Relaxed structures from a DFT study of the etch step (*N)2HfF2 + HF(g) + H2O(g) → (*N)HfF3 + *NH + H2O(g) (HF breaking the Hf-N back bond, with H2O as the proton's relay; once the site has reacted with 1 HF; Hf in place of the reacting Si atom; the site also has a dative bond to *NH; the site also has a dative bond to *NH2) on β-Si3N4(0001) with 6.0 NH2 and 6.0 NH per nm²

They can include metastable forms, forms that only their symmetry keeps from distorting, and reference structures, such as a clean host or a free molecule. Many lattices were held, and may come from another functional. Learned potentials proposed many of the starting structures, and made any amorphous part.

A slab (3 F, 45 H, 1 Hf, 68 N and 44 Si atoms), relaxed in r2SCAN+rVV10 with the first 60 atoms held:
161
Lattice="13.1581 0 0 -6.5791 11.3953 0 0 0 25" pbc="T T F"
H 10.907 0.976 6
H 6.859 1.361 6
H 1.971 1.461 6
H 4.328 4.775 6
H 0.28 5.159 6
H 8.55 5.26 6
H -2.251 8.573 6
H 6.859 8.958 6
H 1.971 9.058 6
H 4.546 1.866 6.36
H -0.657 2.727 6.36
H 9.269 3.005 6.359
H -2.033 5.664 6.36
H 5.922 6.525 6.36
H 2.689 6.803 6.359
H 4.546 9.463 6.36
H -0.657 10.323 6.36
H -3.89 10.602 6.359
N 8.772 0 7.197
Si 10.487 0.212 7.197
Si 7.731 1.379 7.197
Si 1.52 2.207 7.197
N -0.203 2.392 7.197
N 4.609 2.426 7.197
N 8.752 2.779 7.197
N 2.193 3.798 7.197
Si 3.908 4.011 7.197
Si 1.152 5.177 7.197
Si 8.099 6.006 7.197
N -1.97 6.225 7.197
N 6.376 6.191 7.197
N 2.173 6.577 7.197
N -4.386 7.597 7.197
Si -2.672 7.809 7.197
Si 7.731 8.975 7.197
Si 1.52 9.804 7.197
N -0.203 9.989 7.197
N 4.609 10.023 7.197
N -4.406 10.375 7.197
N 4.386 0 8.649
N 10.985 1.02 8.649
N 1.97 1.372 8.649
N 6.783 1.406 8.649
Si 5.059 1.591 8.649
Si -1.152 2.42 8.649
Si 9.251 3.586 8.649
N -2.193 3.799 8.649
N 4.406 4.818 8.649
N 0.203 5.205 8.649
N 8.549 5.171 8.649
Si -1.52 5.389 8.649
Si 5.427 6.218 8.649
Si 2.672 7.384 8.649
N 4.386 7.597 8.649
N -2.173 8.617 8.649
N 1.97 8.969 8.649
N 6.782 9.003 8.649
Si 5.059 9.188 8.649
Si -1.152 10.017 8.649
Si -3.908 11.183 8.649
N 8.769 0.005 10.118
Si 10.486 0.2 10.102
Si 7.738 1.395 10.101
Si 1.519 2.228 10.074
N -0.216 2.389 10.119
N 4.627 2.419 10.091
N 8.769 2.794 10.099
N 2.199 3.812 10.132
Si 3.925 4.003 10.108
Si 1.162 5.194 10.097
Si 8.084 6.001 10.102
N -1.96 6.204 10.098
N 6.358 6.183 10.096
N 2.174 6.6 10.101
N 8.772 7.588 10.123
Si -2.668 7.793 10.103
Si 7.735 8.973 10.102
Si 1.504 9.812 10.097
N -0.219 9.982 10.094
N 4.621 10.016 10.096
N -4.4 10.373 10.091
N 2.071 1.373 11.44
N 6.787 1.422 11.546
Si 5.073 1.576 11.547
N 1.957 8.99 11.549
Si -3.888 11.17 11.542
N 10.958 1.007 11.566
Si -1.169 2.384 11.581
Si 9.246 3.596 11.57
N 4.403 4.805 11.566
N 0.214 5.197 11.557
N 8.55 5.177 11.554
Si -1.511 5.385 11.564
Si 5.414 6.208 11.561
Si 2.67 7.427 11.554
N 4.387 7.605 11.65
N -2.174 8.593 11.555
N 6.795 8.998 11.552
Si 5.082 9.193 11.56
Si -1.158 9.987 11.56
N -2.173 3.783 11.701
N -2.176 11.378 11.65
H 2.511 2.019 12.098
H 0.748 1.682 12.489
N 4.517 2.438 12.914
N 8.721 2.729 12.941
N -2.031 6.244 12.946
N 6.432 6.221 12.928
N -0.167 9.967 12.945
N 4.577 10.08 12.937
N -4.488 10.389 12.93
Si 10.421 0.225 13.028
Si 7.692 1.364 13.017
N -0.087 2.089 12.983
Si 3.9 4.035 13.049
Si 1.192 5.197 12.976
Si 8.123 6.026 13.011
N 2.149 6.6 12.959
Si -2.679 7.84 13.037
Si 7.718 8.98 13.029
Si 1.525 9.794 13.023
N -4.385 7.617 13.169
N 2.148 11.389 13.151
N 2.212 3.878 13.266
H -0.472 1.259 13.434
H 4.17 1.808 13.634
H 9.471 2.667 13.631
H -2.559 5.628 13.575
H 2.935 6.506 13.608
H 6.076 6.868 13.632
H -0.535 10.609 13.647
H 4.226 9.445 13.654
H -3.992 10.656 13.774
H -0.789 5.259 14.318
N 6.692 1.29 14.418
N 4.407 4.909 14.441
N 0.189 5.008 14.431
N 8.704 5.196 14.411
N -2.235 8.707 14.447
N 6.729 8.89 14.44
N 2.122 9.014 14.44
N 10.73 1.114 14.465
H 6.054 2.052 14.602
H 8.392 4.245 14.555
H 5.389 5.079 14.601
H 1.84 8.065 14.631
H 6.118 9.672 14.636
H -1.259 8.858 14.654
F 2.288 1.315 14.779
Hf 1.184 2.913 14.825
H 11.556 1.52 14.889
H 10.063 0.899 15.193
H 0.544 5.56 15.209
H 7.151 0.986 15.266
H 3.909 4.681 15.294
H 8.671 5.73 15.269
H -2.772 8.505 15.278
H 7.23 8.617 15.276
H 2.129 9.581 15.276
F -0.395 2.371 15.865
F 2.112 3.829 16.264

A slab (3 F, 45 H, 1 Hf, 68 N and 44 Si atoms), relaxed in r2SCAN+rVV10 with the first 60 atoms held:
161
Lattice="13.1581 0 0 -6.5791 11.3953 0 0 0 25" pbc="T T F"
H 10.907 0.976 6
H 6.859 1.361 6
H 1.971 1.461 6
H 4.328 4.775 6
H 0.28 5.159 6
H 8.55 5.26 6
H -2.251 8.573 6
H 6.859 8.958 6
H 1.971 9.058 6
H 4.546 1.866 6.36
H -0.657 2.727 6.36
H 9.268 3.005 6.359
H -2.033 5.664 6.36
H 5.922 6.525 6.36
H 2.69 6.803 6.359
H 4.546 9.463 6.36
H -0.657 10.323 6.36
H -3.89 10.602 6.359
N 8.772 0 7.197
Si 10.487 0.212 7.197
Si 7.731 1.378 7.197
Si 1.52 2.207 7.197
N -0.203 2.392 7.197
N 4.609 2.426 7.197
N 8.752 2.779 7.197
N 2.193 3.798 7.197
Si 3.908 4.011 7.197
Si 1.152 5.177 7.197
Si 8.099 6.006 7.197
N -1.97 6.225 7.197
N 6.376 6.19 7.197
N 2.173 6.577 7.197
N -4.386 7.597 7.197
Si -2.672 7.809 7.197
Si 7.731 8.975 7.197
Si 1.52 9.804 7.197
N -0.203 9.989 7.197
N 4.609 10.023 7.197
N -4.406 10.375 7.197
N 4.386 0 8.649
N 10.985 1.02 8.649
N 1.97 1.372 8.649
N 6.782 1.406 8.649
Si 5.059 1.591 8.649
Si -1.152 2.42 8.649
Si 9.251 3.586 8.649
N -2.193 3.798 8.649
N 4.406 4.818 8.649
N 0.203 5.205 8.649
N 8.549 5.171 8.649
Si -1.52 5.39 8.649
Si 5.427 6.218 8.649
Si 2.672 7.384 8.649
N 4.386 7.597 8.649
N -2.173 8.617 8.649
N 1.97 8.969 8.649
N 6.782 9.003 8.649
Si 5.059 9.188 8.649
Si -1.152 10.017 8.649
Si -3.908 11.183 8.649
N 8.774 0.006 10.122
Si 10.493 0.2 10.105
Si 7.738 1.394 10.1
Si 1.515 2.218 10.091
N -0.218 2.402 10.111
N 4.626 2.417 10.091
N 8.77 2.793 10.1
N 2.198 3.806 10.137
Si 3.922 3.999 10.108
Si 1.163 5.189 10.096
Si 8.084 6.005 10.098
N -1.957 6.209 10.097
N 6.359 6.183 10.094
N 2.175 6.596 10.1
N 8.773 7.59 10.114
Si -2.668 7.798 10.104
Si 7.738 8.975 10.099
Si 1.505 9.812 10.097
N -0.218 9.986 10.094
N 4.621 10.012 10.096
N -4.393 10.372 10.098
N 2.01 1.357 11.465
N 6.791 1.428 11.547
Si 5.07 1.579 11.55
N 8.549 5.183 11.549
N 1.958 8.988 11.548
N 6.797 8.987 11.548
N 10.986 0.999 11.574
Si -1.166 2.407 11.559
Si 9.246 3.606 11.562
N 4.409 4.799 11.564
N 0.217 5.197 11.557
Si -1.506 5.393 11.561
Si 5.417 6.202 11.558
Si 2.668 7.422 11.553
N 4.386 7.595 11.646
N -2.175 8.596 11.557
Si 5.087 9.178 11.552
Si -1.162 9.991 11.559
Si -3.897 11.185 11.552
N -2.179 11.383 11.649
N -2.18 3.796 11.687
H 2.259 2.011 12.207
H 0.263 1.347 12.942
N 4.54 2.438 12.927
N 8.731 2.733 12.937
N 6.435 6.215 12.926
N -0.161 9.987 12.941
N 4.59 10.051 12.937
N -4.479 10.386 12.948
Si 10.442 0.191 13.027
Si 7.704 1.365 13.012
Si 3.916 4.031 13.048
Si 1.199 5.184 12.972
Si 8.126 6.033 13.004
N -2.012 6.247 12.951
N 2.149 6.593 12.96
Si -2.675 7.832 13.046
Si 7.719 8.978 13.026
Si 1.529 9.8 13.018
N 8.742 0.001 13.135
N -0.225 2.246 13.07
N -4.382 7.623 13.135
N 2.23 3.872 13.272
H 4.158 1.805 13.625
H -2.531 5.632 13.585
H 2.938 6.5 13.606
H 6.077 6.856 13.634
H 4.213 9.415 13.641
H -0.514 10.642 13.638
H -1.007 2.07 13.722
H 9.432 2.786 13.671
H -4.301 10.903 13.803
H -0.772 5.245 14.337
N 6.72 1.292 14.424
N 4.421 4.916 14.437
N 8.712 5.22 14.413
N 6.748 8.885 14.446
N 2.127 9.021 14.434
N 10.817 0.99 14.51
N 0.211 5.009 14.45
N -2.185 8.521 14.536
H 6.065 2.04 14.603
H 8.324 4.316 14.641
H 5.403 5.084 14.595
H 1.842 8.074 14.63
H -1.205 8.765 14.601
H 6.098 9.631 14.643
F 2.261 1.29 14.743
Hf 1.222 2.943 14.857
H -2.74 9.289 14.888
H 11.668 0.924 15.053
H 10.039 1.116 15.142
H 0.557 5.611 15.196
H 8.793 5.805 15.235
H 7.171 0.978 15.273
H 3.927 4.688 15.293
H 7.25 8.606 15.28
H 2.15 9.591 15.268
F -0.305 2.302 15.917
F 2.186 3.825 16.283

A slab (3 F, 45 H, 1 Hf, 68 N and 44 Si atoms), relaxed in r2SCAN+rVV10 with the first 60 atoms held:
161
Lattice="13.1581 0 0 -6.5791 11.3953 0 0 0 25" pbc="T T F"
H 10.907 0.976 6
H 6.859 1.361 6
H 1.971 1.461 6
H 4.328 4.775 6
H 0.28 5.159 6
H 8.55 5.26 6
H -2.251 8.573 6
H 6.859 8.958 6
H 1.971 9.058 6
H 4.546 1.866 6.36
H -0.657 2.727 6.36
H 9.269 3.005 6.359
H -2.033 5.664 6.36
H 5.922 6.525 6.36
H 2.689 6.803 6.359
H 4.546 9.463 6.36
H -0.657 10.323 6.36
H -3.89 10.602 6.359
N 8.772 0 7.197
Si 10.487 0.212 7.197
Si 7.731 1.379 7.197
Si 1.52 2.207 7.197
N -0.203 2.392 7.197
N 4.609 2.426 7.197
N 8.752 2.779 7.197
N 2.193 3.798 7.197
Si 3.908 4.011 7.197
Si 1.152 5.177 7.197
Si 8.099 6.006 7.197
N -1.97 6.225 7.197
N 6.376 6.191 7.197
N 2.173 6.577 7.197
N -4.386 7.597 7.197
Si -2.672 7.809 7.197
Si 7.731 8.975 7.197
Si 1.52 9.804 7.197
N -0.203 9.989 7.197
N 4.609 10.023 7.197
N -4.406 10.375 7.197
N 4.386 0 8.649
N 10.985 1.02 8.649
N 1.97 1.372 8.649
N 6.783 1.406 8.649
Si 5.059 1.591 8.649
Si -1.152 2.42 8.649
Si 9.251 3.586 8.649
N -2.193 3.799 8.649
N 4.406 4.818 8.649
N 0.203 5.205 8.649
N 8.549 5.171 8.649
Si -1.52 5.389 8.649
Si 5.427 6.218 8.649
Si 2.672 7.384 8.649
N 4.386 7.597 8.649
N -2.173 8.617 8.649
N 1.97 8.969 8.649
N 6.782 9.003 8.649
Si 5.059 9.188 8.649
Si -1.152 10.017 8.649
Si -3.908 11.183 8.649
N 8.766 0.009 10.116
Si 10.487 0.206 10.099
Si 7.729 1.394 10.107
Si 1.497 2.209 10.096
N -0.225 2.396 10.101
N 4.623 2.419 10.104
N 8.756 2.796 10.101
N 2.197 3.798 10.148
Si 3.909 3.997 10.079
Si 1.155 5.183 10.113
Si 8.094 6.003 10.099
N -1.933 6.216 10.11
N 6.372 6.203 10.085
N 2.177 6.587 10.095
N -4.377 7.586 10.119
Si -2.658 7.797 10.106
Si 7.739 8.97 10.095
Si 1.515 9.81 10.095
N -0.212 9.984 10.097
N 4.617 10.017 10.089
N -4.395 10.367 10.094
N 10.982 1.004 11.548
N 2.033 1.351 11.463
N 4.422 4.845 11.502
Si 5.433 6.248 11.537
Si 2.667 7.41 11.543
N 1.994 8.992 11.537
N 6.789 8.978 11.54
Si 5.078 9.196 11.548
Si -3.895 11.173 11.548
N 6.777 1.411 11.569
Si 5.047 1.56 11.559
Si -1.166 2.408 11.578
Si 9.251 3.599 11.567
N 0.245 5.173 11.591
N 8.522 5.168 11.558
Si -1.479 5.388 11.582
N 4.386 7.611 11.645
N -2.193 8.615 11.564
Si -1.151 9.998 11.559
N -2.184 11.373 11.614
N -2.189 3.809 11.665
H 2.186 1.999 12.235
Si 3.964 4.065 12.93
N 6.398 6.198 12.946
N 2.151 6.544 12.921
N -0.153 9.995 12.94
N 4.599 10.064 12.939
Si 10.48 0.228 13.017
Si 7.743 1.339 13.01
N -0.286 2.333 13.017
N 4.544 2.433 12.998
N 8.757 2.718 12.954
Si 8.101 6.014 13.009
N -2.011 6.267 12.963
Si -2.707 7.83 13.02
Si 7.71 8.977 13.013
Si 1.531 9.795 13.004
N -4.434 10.351 12.953
H 0.485 1.699 13.136
Si 1.196 5.119 13.063
N 8.745 7.606 13.127
N 2.199 11.369 13.116
N 2.321 3.849 13.345
H 5.361 2.287 13.642
H 9.544 2.615 13.602
H -0.261 3.129 13.644
H -2.481 5.628 13.609
H 6.069 6.873 13.638
H 4.239 9.427 13.648
H 2.705 6.803 13.729
H -0.694 9.648 13.742
H -4.469 10.962 13.765
N 6.746 1.508 14.411
N 0.166 5.071 14.434
N 8.689 5.204 14.414
N 6.738 8.914 14.441
N 2.042 8.969 14.444
N 10.802 1.102 14.467
H 8.479 4.222 14.523
H -0.598 5.727 14.489
N -2.14 8.646 14.451
H 11.735 1.444 14.642
N 4.51 4.508 14.562
H 6.126 9.702 14.61
H 5.51 4.458 14.741
H 1.516 8.138 14.686
H 6.237 0.71 14.77
F 1.852 1.126 14.832
H -2.771 9.337 14.838
H 4.178 5.4 14.915
Hf 2.932 2.721 15.043
H 7.106 2.05 15.184
H -1.813 8.032 15.186
H 2.07 9.591 15.244
H 10.34 0.753 15.296
H 0.565 4.833 15.333
H 8.634 5.714 15.284
H 7.271 8.693 15.274
F 4.412 1.927 16.009
F 2.006 3.683 16.418

A slab (3 F, 45 H, 1 Hf, 68 N and 44 Si atoms), relaxed in r2SCAN+rVV10 with the first 60 atoms held:
161
Lattice="13.1581 0 0 -6.5791 11.3953 0 0 0 25" pbc="T T F"
H 10.907 0.976 6
H 6.859 1.361 6
H 1.971 1.461 6
H 4.328 4.775 6
H 0.28 5.159 6
H 8.55 5.26 6
H -2.251 8.573 6
H 6.859 8.958 6
H 1.971 9.058 6
H 4.546 1.866 6.36
H -0.657 2.727 6.36
H 9.269 3.005 6.359
H -2.033 5.664 6.36
H 5.922 6.525 6.36
H 2.689 6.803 6.359
H 4.546 9.463 6.36
H -0.657 10.323 6.36
H -3.89 10.602 6.359
N 8.772 0 7.197
Si 10.487 0.212 7.197
Si 7.731 1.379 7.197
Si 1.52 2.207 7.197
N -0.203 2.392 7.197
N 4.609 2.426 7.197
N 8.752 2.779 7.197
N 2.193 3.798 7.197
Si 3.908 4.011 7.197
Si 1.152 5.177 7.197
Si 8.099 6.006 7.197
N -1.97 6.225 7.197
N 6.376 6.191 7.197
N 2.173 6.577 7.197
N -4.386 7.597 7.197
Si -2.672 7.809 7.197
Si 7.731 8.975 7.197
Si 1.52 9.804 7.197
N -0.203 9.989 7.197
N 4.609 10.023 7.197
N -4.406 10.375 7.197
N 4.386 0 8.649
N 10.985 1.02 8.649
N 1.97 1.372 8.649
N 6.783 1.406 8.649
Si 5.059 1.591 8.649
Si -1.152 2.42 8.649
Si 9.251 3.586 8.649
N -2.193 3.799 8.649
N 4.406 4.818 8.649
N 0.203 5.205 8.649
N 8.549 5.171 8.649
Si -1.52 5.389 8.649
Si 5.427 6.218 8.649
Si 2.672 7.384 8.649
N 4.386 7.597 8.649
N -2.173 8.617 8.649
N 1.97 8.969 8.649
N 6.782 9.003 8.649
Si 5.059 9.188 8.649
Si -1.152 10.017 8.649
Si -3.908 11.183 8.649
N 8.764 0.013 10.119
Si 10.484 0.208 10.101
Si 7.725 1.397 10.109
Si 1.501 2.21 10.092
N -0.223 2.4 10.096
N 4.623 2.422 10.102
N 8.757 2.796 10.102
N 2.194 3.799 10.148
Si 3.907 3.998 10.078
Si 1.154 5.184 10.12
Si 8.094 5.999 10.101
N -1.931 6.212 10.112
N 6.37 6.195 10.087
N 2.175 6.59 10.096
N -4.377 7.582 10.12
Si -2.658 7.794 10.106
Si 7.741 8.967 10.094
Si 1.514 9.813 10.095
N -0.212 9.982 10.097
N 4.619 10.022 10.089
N -4.39 10.361 10.09
N 2.057 1.347 11.443
N 4.401 4.852 11.503
Si 5.428 6.245 11.538
Si 2.679 7.422 11.534
N 1.997 8.999 11.538
N 6.792 8.984 11.54
Si 5.082 9.203 11.547
Si -3.889 11.166 11.542
N 10.975 1.003 11.556
N 6.769 1.415 11.57
Si 5.036 1.565 11.562
Si -1.163 2.396 11.572
Si 9.254 3.595 11.571
N 0.247 5.171 11.609
N 8.526 5.165 11.56
Si -1.478 5.383 11.585
N 4.395 7.619 11.633
N -2.194 8.61 11.565
Si -1.152 9.995 11.559
N -2.181 11.371 11.618
N -2.18 3.8 11.67
H 2.164 1.959 12.248
Si 3.914 4.074 12.926
N 6.396 6.193 12.946
N 2.182 6.564 12.912
N -0.158 9.986 12.94
N 4.595 10.069 12.94
N -4.441 10.352 12.944
Si 10.463 0.229 13.025
H 0.247 1.288 12.978
Si 7.731 1.341 13.013
N -0.237 2.183 12.993
N 4.517 2.447 12.993
N 8.752 2.716 12.956
Si 8.099 6.012 13.01
N -2.025 6.259 12.96
Si -2.711 7.827 13.022
Si 7.708 8.978 13.015
Si 1.525 9.791 13.01
Si 1.189 5.188 13.1
N 8.741 7.605 13.131
N 2.186 11.368 13.127
H 0.471 2.87 13.215
N 2.268 3.863 13.367
H 5.333 2.313 13.639
H 9.539 2.604 13.603
H -2.509 5.622 13.599
H 6.064 6.865 13.639
H 2.638 6.914 13.746
H 4.259 9.427 13.655
H -0.707 9.658 13.745
H -4.391 10.933 13.776
N 10.809 1.134 14.444
N 6.724 1.513 14.407
N 8.688 5.202 14.414
N 6.736 8.916 14.442
H 11.715 1.574 14.546
H 8.476 4.22 14.525
N 0.244 5.306 14.512
H -0.669 5.73 14.468
N -2.139 8.627 14.456
N 2.021 8.962 14.455
N 4.457 4.537 14.553
H 6.139 9.712 14.624
H 5.457 4.505 14.736
H 1.46 8.161 14.725
H 6.22 0.712 14.764
F 1.975 1.076 14.826
H 4.107 5.43 14.888
H -2.781 9.264 14.909
Hf 2.927 2.74 15.074
H -1.708 8.021 15.143
H 7.074 2.059 15.181
H 2.092 9.594 15.244
H 10.391 0.82 15.308
H 0.37 4.669 15.283
H 8.643 5.713 15.284
H 7.263 8.672 15.271
F 4.436 2.051 16.074
F 1.89 3.593 16.432

A slab (3 F, 45 H, 1 Hf, 68 N and 44 Si atoms), relaxed in r2SCAN+rVV10 with the first 60 atoms held:
161
Lattice="13.1581 0 0 -6.5791 11.3953 0 0 0 25" pbc="T T F"
H 10.907 0.976 6
H 6.859 1.361 6
H 1.971 1.461 6
H 4.328 4.775 6
H 0.28 5.159 6
H 8.55 5.26 6
H -2.251 8.573 6
H 6.859 8.958 6
H 1.971 9.058 6
H 4.546 1.866 6.36
H -0.657 2.727 6.36
H 9.269 3.005 6.359
H -2.033 5.664 6.36
H 5.922 6.525 6.36
H 2.689 6.803 6.359
H 4.546 9.463 6.36
H -0.657 10.323 6.36
H -3.89 10.602 6.359
N 8.772 0 7.197
Si 10.487 0.212 7.197
Si 7.731 1.379 7.197
Si 1.52 2.207 7.197
N -0.203 2.392 7.197
N 4.609 2.426 7.197
N 8.752 2.779 7.197
N 2.193 3.798 7.197
Si 3.908 4.011 7.197
Si 1.152 5.177 7.197
Si 8.099 6.006 7.197
N -1.97 6.225 7.197
N 6.376 6.191 7.197
N 2.173 6.577 7.197
N -4.386 7.597 7.197
Si -2.672 7.809 7.197
Si 7.731 8.975 7.197
Si 1.52 9.804 7.197
N -0.203 9.989 7.197
N 4.609 10.023 7.197
N -4.406 10.375 7.197
N 4.386 0 8.649
N 10.985 1.02 8.649
N 1.97 1.372 8.649
N 6.783 1.406 8.649
Si 5.059 1.591 8.649
Si -1.152 2.42 8.649
Si 9.251 3.586 8.649
N -2.193 3.799 8.649
N 4.406 4.818 8.649
N 0.203 5.205 8.649
N 8.549 5.171 8.649
Si -1.52 5.389 8.649
Si 5.427 6.218 8.649
Si 2.672 7.384 8.649
N 4.386 7.597 8.649
N -2.173 8.617 8.649
N 1.97 8.969 8.649
N 6.782 9.003 8.649
Si 5.059 9.188 8.649
Si -1.152 10.017 8.649
Si -3.908 11.183 8.649
N 8.778 -0.001 10.117
Si 10.495 0.198 10.104
Si 7.742 1.385 10.094
N -0.228 2.403 10.114
N 4.622 2.419 10.09
N 8.751 2.796 10.093
Si 3.91 3.997 10.103
Si 1.164 5.171 10.103
Si 8.079 6.008 10.095
N -1.943 6.226 10.093
N 6.357 6.192 10.092
N 2.178 6.583 10.092
N 8.77 7.589 10.123
Si -2.67 7.803 10.097
Si 7.74 8.978 10.097
Si 1.508 9.807 10.097
N -0.213 9.987 10.088
N 4.624 10.014 10.095
N -4.362 10.342 10.075
Si 1.508 2.176 10.161
N 2.195 3.782 10.17
N 6.801 1.406 11.54
Si 5.087 1.589 11.54
Si -1.223 2.426 11.529
Si 9.218 3.621 11.547
Si 2.673 7.408 11.542
N -2.18 8.616 11.545
N 1.948 8.971 11.547
Si -1.157 10.006 11.545
Si -3.889 11.194 11.504
N 4.402 0.001 11.625
N 10.977 0.996 11.578
N 1.904 1.3 11.569
N 10.931 3.827 11.608
N 4.394 4.818 11.555
N 0.225 5.172 11.569
N 8.519 5.195 11.555
Si -1.502 5.397 11.551
Si 5.413 6.217 11.552
N 4.39 7.609 11.636
N 6.81 9.052 11.56
Si 5.085 9.195 11.559
N 4.637 2.481 12.912
N 8.729 2.734 12.927
N 6.423 6.249 12.927
N -2.012 6.269 12.929
N 2.175 6.536 12.923
N -0.172 9.988 12.936
N 4.565 10.05 12.939
Si 10.431 0.192 13.034
Si 7.706 1.362 13.012
Si 3.961 4.028 13.029
Si 1.16 5.18 13.032
Si 8.117 6.059 13.002
Si -2.669 7.845 13.014
Si 7.723 9.014 13.036
Si 1.521 9.788 13.014
N -4.423 10.449 12.993
N -0.382 2.454 13.061
N -4.376 7.651 13.147
N 2.154 11.384 13.137
N 2.231 3.796 13.34
H -0.32 3.417 13.408
H -2.427 5.639 13.617
H 2.914 6.522 13.626
H 6.08 6.932 13.605
H -3.632 10.32 13.634
H -0.524 10.657 13.622
Hf 1.51 1.417 13.691
H 4.358 1.855 13.669
H -1.085 2.075 13.725
H 9.426 2.807 13.662
H 4.233 9.409 13.658
N 6.753 1.289 14.44
H 2.166 3.738 14.366
N 4.418 4.916 14.436
N 0.179 5.115 14.425
N 8.678 5.227 14.414
N -2.257 8.747 14.418
N 6.727 8.844 14.433
N 2.088 8.98 14.426
F 0.217 0.213 14.533
N 10.83 1.019 14.505
H 8.284 4.311 14.585
H 5.397 5.136 14.552
H -0.557 5.78 14.592
H 1.753 8.047 14.623
H -1.289 8.958 14.61
F 3.192 1.056 14.674
H 6.098 2.014 14.685
H 6.218 9.681 14.686
H 11.67 0.726 14.995
H 10.061 1.154 15.145
H 0.354 4.456 15.174
H 7.264 8.534 15.235
H 7.163 0.852 15.252
F 1.104 2.547 15.326
H 4.002 4.623 15.312
H 8.661 5.784 15.258
H -2.774 8.53 15.259
H 2.13 9.545 15.264
